Relaxed structures from a DFT study of the N vacancy at the threading mixed (a+c) dislocation in GaN (P63mc)

They can include metastable forms and reference structures, such as a clean host or a free molecule. Learned potentials proposed many of the starting structures, and made any amorphous part.

The defect in the dipole's cell (Ga336N335, charge +2, net moment 1 μB), relaxed in r2SCAN:
671
Lattice="19.2073 -19.3712 2.4399 18.9034 19.3712 -3.2153 0 0 10.3674" pbc="T T T"
N 16.957 11.992 -1.869
N 21.72 9.212 -1.766
N 20.173 11.983 -1.756
N 23.341 11.992 -1.786
N 15.472 14.845 -1.818
N 18.724 14.768 -1.664
Ga 13.683 10.15 -1.552
N 21.92 14.761 -1.638
N 17.443 17.574 -1.455
Ga 28.032 7.506 -1.441
N 20.621 17.535 -1.44
Ga 16.899 10.112 -1.276
Ga 26.451 10.178 -1.348
Ga 15.343 12.938 -1.323
Ga 24.919 7.43 -1.169
Ga 23.304 10.16 -1.167
Ga 24.939 12.92 -1.178
Ga 26.603 4.72 -1.07
Ga 18.554 7.347 -1.137
Ga 21.765 7.388 -1.072
Ga 20.12 10.131 -1.144
Ga 18.577 12.896 -1.13
Ga 21.777 12.906 -1.087
Ga 17.156 15.697 -1.008
Ga 20.342 4.612 -0.904
Ga 23.515 4.649 -0.917
Ga 20.361 15.67 -0.943
Ga 28.595 2.084 -0.764
Ga 35.321 0.978 -0.658
Ga 25.451 1.908 -0.669
Ga 19.082 18.451 -0.724
Ga 32.187 1.264 -0.641
Ga 19.142 1.822 -0.619
Ga 22.299 1.864 -0.62
Ga 30.303 -0.514 -0.492
N 32.464 4.731 -0.458
Ga 21.058 -0.928 -0.292
Ga 24.215 -0.894 -0.317
Ga 27.348 -0.809 -0.334
N 7.072 4.639 -0.287
Ga 34.138 3.792 -0.182
Ga 12.848 0.54 -0.129
N 10.35 4.573 -0.116
N 8.86 7.393 -0.067
Ga 26.215 -3.64 0.021
Ga 9.877 0.842 0.027
Ga 3.558 0.918 0.041
Ga 6.725 0.912 0.033
N 31.33 -4.4 0.136
N 10.526 10.203 0.097
Ga 29.498 -3.594 0.249
N 12.121 7.319 0.217
Ga 16.796 -3.793 0.317
Ga 5.437 3.693 0.255
Ga 8.649 3.662 0.326
N 13.718 4.404 0.401
Ga 7.208 6.465 0.448
N 13.726 10.173 0.42
N 29.56 4.828 0.453
N 28.006 7.471 0.497
Ga 11.924 3.572 0.554
Ga 10.428 6.407 0.636
N 15.335 7.277 0.591
N 26.415 10.183 0.596
N 15.376 12.965 0.645
Ga 31.281 -6.316 0.733
N 12.206 -4.758 0.73
N 16.922 10.119 0.69
Ga 15.403 -6.57 0.836
Ga 31.198 4.027 0.787
N 18.575 7.327 0.827
N 24.909 7.415 0.775
N 20.122 10.133 0.813
N 23.287 10.164 0.783
N 18.574 12.916 0.83
N 24.897 12.945 0.771
N 10.645 -7.421 0.896
N 17.137 4.5 0.931
N 26.615 4.687 0.868
N 21.773 7.373 0.882
Ga 12.084 9.195 0.865
N 21.753 12.927 0.866
N 33.473 -1.656 1
N 23.537 4.622 1.034
Ga 13.676 6.281 1.016
Ga 29.631 6.656 1.022
N 17.131 15.729 0.953
N 20.321 15.703 1.014
Ga 13.856 -9.242 1.081
N 20.373 4.579 1.056
Ga 28.025 9.294 1.102
Ga 13.703 12.039 1.072
N 7.554 -7.385 1.246
Ga 13.849 -4.042 1.189
Ga 33.118 -3.551 1.242
N 28.633 2.027 1.176
Ga 15.283 9.164 1.189
N 19.031 18.492 1.23
Ga 12.28 -6.564 1.342
N 9.223 -4.66 1.27
N 35.326 1.037 1.302
N 32.199 1.36 1.288
N 19.173 1.778 1.34
N 22.337 1.833 1.336
N 25.494 1.877 1.285
Ga 16.941 11.973 1.347
N 30.295 -0.549 1.423
N 16.015 1.631 1.353
Ga 16.959 6.395 1.407
Ga 26.51 6.54 1.366
Ga 18.517 9.195 1.407
Ga 24.884 9.254 1.365
Ga 23.342 11.994 1.448
Ga 15.462 14.788 1.388
Ga 10.699 -9.208 1.526
N 6.157 -4.607 1.496
Ga 28.192 3.845 1.525
Ga 23.378 6.482 1.542
Ga 21.722 9.226 1.465
Ga 20.161 11.975 1.47
N 11.197 -1.979 1.562
N 24.248 -0.926 1.638
N 27.375 -0.855 1.615
Ga 15.613 3.504 1.591
Ga 20.197 6.449 1.557
Ga 18.706 14.742 1.558
Ga 21.903 14.746 1.591
N 8.052 -1.847 1.681
N 14.76 -1.372 1.701
N 17.907 -1.059 1.723
N 21.087 -0.966 1.665
Ga 35.145 -0.85 1.731
Ga 18.816 3.65 1.75
Ga 25.134 3.734 1.714
Ga 9.163 -6.491 1.79
N 4.888 -1.833 1.754
N 12.833 0.571 1.801
Ga 22 3.697 1.782
N 34.124 3.892 1.752
Ga 17.426 17.533 1.77
Ga 20.597 17.511 1.787
Ga 10.829 -3.815 1.851
N 23.039 -3.713 1.944
Ga 32.119 -0.573 1.868
N 19.879 -3.751 2.02
N 26.246 -3.677 1.982
N 3.58 0.942 1.996
N 6.748 0.94 1.988
N 9.892 0.884 1.979
Ga 27.13 1.021 1.998
Ga 30.304 1.412 2
N 23.058 -14.727 2.114
Ga 7.763 -3.703 2.135
Ga 17.671 0.827 2.106
Ga 20.804 0.908 2.083
Ga 23.959 0.945 2.057
Ga 33.834 2.038 2.09
N 19.883 -14.722 2.177
N 24.825 -11.972 2.245
N 21.628 -6.488 2.186
N 24.821 -6.462 2.168
N 29.506 -3.568 2.185
Ga 14.654 0.576 2.248
N 5.462 3.718 2.213
N 21.626 -11.981 2.261
N 23.271 -9.227 2.255
N 26.489 -9.202 2.315
N 28.061 -6.406 2.319
N 16.775 -3.882 2.254
Ga 4.628 -3.691 2.251
Ga 29.028 -1.691 2.343
N 8.681 3.698 2.289
N 16.761 -14.649 2.367
N 18.47 -11.965 2.421
N 20.095 -9.245 2.354
N 18.477 -6.537 2.371
Ga 19.556 -1.885 2.44
Ga 22.714 -1.845 2.385
Ga 25.873 -1.801 2.379
Ga 12.872 -1.391 2.404
Ga 9.7 -1 2.383
Ga 6.515 -0.929 2.446
N 7.232 6.486 2.408
Ga 19.594 -18.451 2.508
Ga 16.391 -2.035 2.532
Ga 3.343 -0.924 2.481
N 11.959 3.596 2.512
N 16.936 -9.256 2.618
N 31.124 3.735 2.605
N 10.465 6.428 2.603
Ga 21.467 -15.685 2.712
N 31.346 -6.3 2.708
Ga 21.494 -4.624 2.688
Ga 24.668 -4.591 2.664
Ga 11.56 1.7 2.712
Ga 2.036 1.846 2.721
Ga 5.205 1.849 2.703
Ga 8.38 1.817 2.72
Ga 18.325 -15.675 2.821
Ga 23.221 -12.91 2.844
N 15.321 -11.944 2.752
Ga 23.239 -7.374 2.84
N 15.344 -6.557 2.775
Ga 27.92 -4.512 2.79
N 12.12 9.193 2.837
Ga 20.061 -12.917 2.93
Ga 21.698 -10.154 2.931
Ga 24.875 -10.13 2.906
Ga 20.092 -7.408 2.948
Ga 26.442 -7.336 2.896
Ga 18.391 -4.681 2.858
Ga 7.096 4.612 2.935
Ga 32.711 4.718 2.883
N 29.582 6.512 2.944
Ga 28.084 -10.12 3.032
N 13.79 -9.233 3.021
N 13.73 -3.779 3.01
N 13.739 6.294 2.994
N 27.984 9.232 3.04
N 13.722 12.058 3.045
Ga 18.557 -10.156 3.114
Ga 29.677 -7.285 3.138
Ga 10.357 4.528 3.097
Ga 8.851 7.374 3.149
Ga 16.941 -12.875 3.171
N 12.196 -11.887 3.239
Ga 16.972 -7.435 3.236
N 33.114 -3.526 3.2
N 15.314 9.166 3.16
N 12.217 -6.523 3.281
Ga 15.321 -4.716 3.331
N 26.472 6.489 3.307
N 24.862 9.229 3.311
Ga 10.491 10.182 3.309
N 16.96 11.988 3.314
Ga 31.376 -4.45 3.365
N 16.987 6.376 3.373
Ga 12.081 7.29 3.427
N 18.533 9.191 3.368
N 21.719 9.213 3.418
N 20.172 11.984 3.428
N 23.341 11.993 3.398
N 15.486 14.828 3.359
Ga 15.416 -10.136 3.452
N 10.642 -9.202 3.466
N 15.546 3.518 3.527
N 28.165 3.781 3.46
N 20.193 6.425 3.515
N 23.355 6.448 3.492
N 18.723 14.771 3.521
N 21.919 14.762 3.546
Ga 13.818 -12.808 3.588
Ga 13.759 4.413 3.639
Ga 29.807 4.713 3.646
Ga 13.682 10.149 3.63
Ga 13.845 -7.431 3.677
N 9.106 -6.461 3.733
N 35.095 -0.815 3.682
N 18.779 3.621 3.708
N 21.964 3.657 3.736
N 25.101 3.688 3.662
Ga 28.064 7.448 3.739
N 20.615 17.538 3.745
N 17.426 17.581 3.732
N 10.734 -3.737 3.786
N 32.101 -0.521 3.814
Ga 15.3 7.282 3.802
Ga 26.459 10.164 3.836
Ga 12.277 -10.085 3.895
N 30.225 1.315 3.921
Ga 16.9 10.109 3.908
Ga 15.347 12.927 3.862
Ga 12.352 -4.718 3.976
N 20.755 0.86 4.036
N 23.905 0.896 4.011
N 27.071 0.974 3.953
N 33.819 2.115 4.044
Ga 18.555 7.346 4.048
Ga 24.924 7.428 4.013
Ga 20.12 10.131 4.04
Ga 23.305 10.16 4.017
Ga 24.941 12.916 4.006
Ga 10.712 -7.401 4.142
N 7.697 -3.658 4.08
N 17.624 0.788 4.055
Ga 17.089 4.552 4.144
Ga 26.635 4.727 4.116
Ga 21.765 7.388 4.111
Ga 18.577 12.896 4.053
Ga 21.777 12.907 4.097
N 4.576 -3.654 4.203
Ga 33.458 -1.732 4.186
N 14.617 0.548 4.18
Ga 17.155 15.698 4.177
Ga 20.36 15.672 4.241
N 22.669 -1.893 4.34
N 25.835 -1.852 4.334
N 28.974 -1.767 4.306
N 12.822 -1.324 4.34
N 9.641 -0.95 4.342
Ga 20.343 4.612 4.28
Ga 23.52 4.65 4.266
N 19.508 -1.938 4.395
N 3.288 -0.884 4.435
N 6.455 -0.884 4.402
Ga 28.563 2.077 4.411
N 19.61 -18.42 4.465
Ga 7.578 -7.378 4.49
Ga 9.253 -4.683 4.514
N 16.39 -2.112 4.483
Ga 35.303 0.977 4.522
Ga 32.121 1.367 4.473
Ga 25.445 1.91 4.506
Ga 19.074 18.452 4.46
N 21.446 -4.663 4.64
N 24.645 -4.622 4.623
Ga 30.327 -0.534 4.623
Ga 15.987 1.71 4.575
Ga 19.141 1.822 4.565
Ga 22.297 1.865 4.562
N 21.485 -15.663 4.665
Ga 6.151 -4.62 4.732
N 11.497 1.783 4.67
N 1.978 1.885 4.676
N 5.156 1.888 4.659
N 8.338 1.865 4.677
N 18.334 -15.643 4.768
N 23.23 -12.893 4.798
N 23.221 -7.388 4.794
N 18.316 -4.737 4.802
N 27.919 -4.558 4.758
Ga 11.146 -2.066 4.796
Ga 27.354 -0.815 4.84
N 32.617 4.825 4.802
N 20.054 -12.901 4.879
N 21.684 -10.151 4.882
N 24.882 -10.125 4.863
N 20.048 -7.427 4.895
N 26.45 -7.348 4.86
Ga 8.021 -1.88 4.908
Ga 14.733 -1.284 4.939
Ga 17.884 -0.996 4.945
Ga 21.058 -0.928 4.892
Ga 24.216 -0.893 4.866
N 7.074 4.639 4.897
N 28.111 -10.116 4.998
Ga 4.862 -1.854 4.982
Ga 34.209 3.817 5.027
N 16.914 -12.851 5.106
N 18.52 -10.156 5.057
N 29.719 -7.294 5.112
Ga 12.848 0.54 5.055
N 10.35 4.573 5.068
N 8.862 7.393 5.116
Ga 18.081 -17.504 5.226
N 16.903 -7.463 5.177
Ga 23.011 -3.682 5.171
Ga 26.211 -3.643 5.204
Ga 9.877 0.842 5.211
Ga 3.557 0.917 5.225
Ga 6.724 0.912 5.217
Ga 23.103 -14.753 5.343
N 15.202 -4.807 5.269
N 31.325 -4.403 5.314
Ga 19.864 -3.709 5.252
N 10.527 10.204 5.28
Ga 19.953 -14.753 5.411
N 15.362 -10.148 5.389
Ga 21.627 -6.462 5.418
Ga 24.802 -6.438 5.394
Ga 29.48 -3.577 5.413
Ga 5.44 3.693 5.439
N 12.121 7.319 5.401
N 13.772 -12.832 5.523
Ga 21.664 -11.99 5.494
Ga 24.839 -11.981 5.471
Ga 23.278 -9.218 5.485
Ga 26.475 -9.2 5.538
Ga 28.021 -6.394 5.539
Ga 16.795 -3.795 5.501
Ga 8.65 3.662 5.51
Ga 16.858 -14.697 5.586
Ga 20.126 -9.234 5.591
N 13.767 -7.472 5.617
Ga 18.5 -6.504 5.612
N 13.718 4.404 5.585
Ga 7.21 6.465 5.632
N 13.728 10.171 5.603
Ga 18.536 -11.978 5.661
Ga 11.925 3.572 5.738
N 29.775 4.662 5.662
N 28.046 7.422 5.678
N 12.21 -10.134 5.832
Ga 10.428 6.408 5.82
N 15.336 7.277 5.775
N 26.43 10.164 5.78
N 15.377 12.966 5.83
Ga 16.994 -9.254 5.859
Ga 31.277 -6.316 5.911
N 12.203 -4.765 5.913
N 16.923 10.119 5.874
Ga 15.415 -11.954 5.984
Ga 15.402 -6.577 6.02
Ga 31.441 3.834 5.968
N 18.577 7.327 6.011
N 24.927 7.406 5.962
Ga 12.085 9.195 6.049
N 20.125 10.132 5.997
N 23.294 10.16 5.968
N 18.576 12.915 6.013
N 24.902 12.938 5.954
N 10.646 -7.434 6.081
N 17.139 4.501 6.115
N 26.662 4.676 6.059
Ga 29.682 6.545 6.104
N 21.779 7.371 6.066
N 21.755 12.925 6.05
N 17.132 15.728 6.137
N 33.464 -1.686 6.16
N 20.378 4.579 6.241
N 23.551 4.62 6.218
Ga 13.676 6.281 6.2
N 20.322 15.703 6.198
Ga 13.854 -9.254 6.266
Ga 28.045 9.259 6.267
Ga 13.706 12.035 6.257
N 7.555 -7.392 6.433
Ga 13.847 -4.05 6.371
Ga 33.112 -3.613 6.384
N 28.609 1.974 6.365
N 31.945 1.973 6.363
Ga 15.284 9.163 6.372
N 19.034 18.493 6.413
Ga 12.304 -11.913 6.489
Ga 12.279 -6.572 6.526
N 9.223 -4.664 6.454
N 35.25 1.04 6.49
N 16.014 1.632 6.536
N 19.173 1.779 6.524
N 22.334 1.834 6.519
N 25.484 1.874 6.464
Ga 26.534 6.528 6.544
Ga 24.892 9.247 6.546
Ga 16.942 11.973 6.532
N 30.341 -0.561 6.573
Ga 28.265 3.82 6.643
Ga 16.96 6.395 6.59
Ga 18.518 9.195 6.591
Ga 21.726 9.224 6.648
Ga 23.345 11.991 6.631
Ga 15.461 14.789 6.577
Ga 10.701 -9.228 6.708
N 6.157 -4.609 6.681
N 11.197 -1.982 6.746
Ga 20.2 6.449 6.741
Ga 23.387 6.48 6.723
Ga 20.163 11.974 6.654
Ga 18.708 14.74 6.742
N 21.088 -0.965 6.849
N 24.25 -0.924 6.821
N 27.375 -0.851 6.793
Ga 15.614 3.504 6.774
Ga 21.904 14.745 6.775
N 4.886 -1.832 6.938
N 8.051 -1.849 6.864
N 14.761 -1.369 6.885
N 17.908 -1.058 6.907
Ga 35.123 -0.853 6.917
Ga 18.819 3.651 6.933
Ga 25.157 3.733 6.884
Ga 9.165 -6.498 6.973
Ga 10.829 -3.818 7.035
N 12.832 0.57 6.985
Ga 22.008 3.698 6.964
N 34.141 3.907 6.985
Ga 17.435 17.531 6.955
Ga 20.6 17.511 6.971
N 23.04 -3.712 7.127
Ga 32.039 -0.951 7.143
Ga 30.253 1.301 7.143
N 18.018 -17.46 7.183
N 19.881 -3.748 7.203
N 26.245 -3.676 7.166
N 3.572 0.942 7.181
N 6.745 0.939 7.171
N 9.891 0.883 7.163
Ga 23.953 0.947 7.24
Ga 27.105 1.022 7.187
N 23.064 -14.727 7.297
Ga 7.764 -3.706 7.318
N 29.495 -3.542 7.348
Ga 17.671 0.828 7.289
Ga 20.803 0.909 7.267
Ga 33.775 2.066 7.265
N 19.9 -14.72 7.36
N 21.632 -11.979 7.444
N 24.828 -11.97 7.429
N 23.273 -9.225 7.439
N 21.63 -6.486 7.369
N 24.822 -6.461 7.351
N 16.775 -3.88 7.438
Ga 4.629 -3.692 7.435
Ga 14.653 0.576 7.431
N 5.46 3.718 7.397
N 16.805 -14.639 7.532
N 20.1 -9.241 7.537
N 26.491 -9.2 7.499
N 28.064 -6.401 7.504
Ga 28.996 -1.689 7.531
N 8.68 3.698 7.472
N 18.484 -11.957 7.605
N 18.48 -6.532 7.554
Ga 19.556 -1.884 7.623
Ga 22.715 -1.844 7.568
Ga 25.87 -1.803 7.561
Ga 12.874 -1.395 7.588
Ga 9.7 -1.001 7.567
Ga 6.514 -0.93 7.63
N 7.231 6.486 7.592
Ga 19.591 -18.454 7.693
Ga 16.392 -2.033 7.715
Ga 3.34 -0.924 7.665
N 11.959 3.596 7.696
N 16.946 -9.244 7.8
Ga 24.668 -4.59 7.848
N 10.464 6.428 7.787
Ga 21.475 -15.686 7.895
N 15.349 -11.913 7.926
N 31.348 -6.303 7.89
Ga 21.494 -4.623 7.871
Ga 11.559 1.699 7.895
Ga 2.025 1.846 7.905
Ga 5.201 1.849 7.887
Ga 8.378 1.817 7.904
Ga 18.345 -15.673 7.997
Ga 23.224 -12.909 8.028
Ga 23.24 -7.373 8.023
N 15.344 -6.554 7.958
Ga 18.392 -4.678 8.041
Ga 27.926 -4.505 7.97
Ga 32.643 4.782 7.979
N 12.121 9.193 8.021
Ga 20.069 -12.916 8.113
Ga 21.701 -10.152 8.115
Ga 24.876 -10.129 8.089
Ga 20.094 -7.405 8.131
Ga 26.443 -7.333 8.079
Ga 7.095 4.611 8.119
N 29.579 6.567 8.055
Ga 28.085 -10.12 8.216
N 13.792 -9.231 8.206
N 13.728 -3.777 8.19
N 13.739 6.294 8.178
N 27.982 9.257 8.212
N 13.723 12.058 8.229
Ga 16.953 -12.864 8.342
Ga 18.561 -10.15 8.296
Ga 29.678 -7.285 8.323
Ga 10.357 4.528 8.28
Ga 8.85 7.374 8.333
N 15.313 9.166 8.344
N 12.225 -11.888 8.424
Ga 16.975 -7.426 8.418
N 33.116 -3.527 8.358
N 12.216 -6.523 8.465
Ga 15.32 -4.712 8.514
N 26.481 6.486 8.494
N 24.864 9.229 8.493
Ga 10.491 10.183 8.492
Ga 15.427 -10.122 8.63
N 10.646 -9.206 8.647
Ga 31.406 -4.469 8.57
N 28.171 3.754 8.585
N 16.987 6.376 8.556
Ga 12.081 7.29 8.611
N 18.532 9.192 8.552
N 15.546 3.518 8.711
N 20.193 6.425 8.698
N 23.357 6.446 8.674
Ga 13.859 -12.785 8.774
N 25.096 3.677 8.835
Ga 13.759 4.413 8.823
Ga 13.845 -7.43 8.86
N 9.107 -6.464 8.915
N 35.1 -0.816 8.865
N 18.779 3.621 8.892
N 21.964 3.655 8.918
N 10.734 -3.738 8.97
N 32.081 -0.592 8.986
Ga 29.486 4.975 8.976
Ga 15.3 7.282 8.985
Ga 12.278 -10.091 9.074
N 27.093 0.988 9.144
N 30.305 1.398 9.087
Ga 12.352 -4.718 9.159
N 17.625 0.789 9.239
N 20.757 0.861 9.22
N 23.911 0.896 9.196
N 33.805 2.084 9.206
Ga 10.712 -7.406 9.324
N 7.698 -3.66 9.264
Ga 17.089 4.552 9.328
N 4.578 -3.656 9.387
Ga 33.496 -1.74 9.425
N 14.617 0.549 9.364
N 22.669 -1.893 9.523
N 25.835 -1.847 9.516
N 28.968 -1.735 9.474
N 12.822 -1.325 9.523
N 9.641 -0.951 9.526
N 19.508 -1.938 9.578
N 3.289 -0.885 9.619
N 6.456 -0.885 9.585
N 19.585 -18.417 9.651
Ga 7.584 -7.39 9.67
Ga 9.253 -4.686 9.697
N 16.391 -2.11 9.666
N 21.48 -15.663 9.849
N 21.447 -4.663 9.823
N 24.648 -4.62 9.808
Ga 15.988 1.71 9.758
N 5.156 1.888 9.842
N 18.321 -15.64 9.95
Ga 6.153 -4.624 9.915
N 27.929 -4.548 9.942
N 11.496 1.782 9.853
N 1.979 1.885 9.858
N 8.337 1.864 9.86
N 23.23 -12.893 9.982
N 24.882 -10.124 10.047
N 23.222 -7.387 9.978
N 26.451 -7.345 10.043
N 18.317 -4.736 9.986
Ga 11.146 -2.067 9.979
N 20.053 -12.902 10.063
N 21.684 -10.151 10.066
N 20.048 -7.425 10.078
Ga 8.022 -1.881 10.091
Ga 14.733 -1.283 10.122
Ga 17.884 -0.995 10.129
N 18.521 -10.152 10.241
N 28.111 -10.115 10.182
Ga 4.863 -1.855 10.166
N 16.912 -12.843 10.287
N 29.721 -7.292 10.296
Ga 18.052 -17.498 10.406
N 16.904 -7.459 10.361
Ga 19.865 -3.709 10.436
Ga 23.012 -3.681 10.355
Ga 23.1 -14.753 10.527
N 15.202 -4.801 10.452
Ga 19.948 -14.754 10.596
N 15.363 -10.14 10.574
Ga 21.627 -6.461 10.602
Ga 24.802 -6.437 10.578
N 13.766 -12.775 10.726
Ga 21.663 -11.99 10.678
Ga 24.838 -11.981 10.655
Ga 23.279 -9.217 10.669
Ga 26.475 -9.199 10.721
Ga 28.023 -6.392 10.723
Ga 16.87 -14.677 10.799
Ga 18.538 -11.973 10.844
Ga 20.127 -9.232 10.775
N 13.769 -7.463 10.8
Ga 18.502 -6.502 10.796
N 12.205 -10.107 11.015
Ga 16.997 -9.249 11.044
Ga 15.431 -11.938 11.18
Ga 12.296 -11.871 11.67
N 18.019 -17.457 12.358
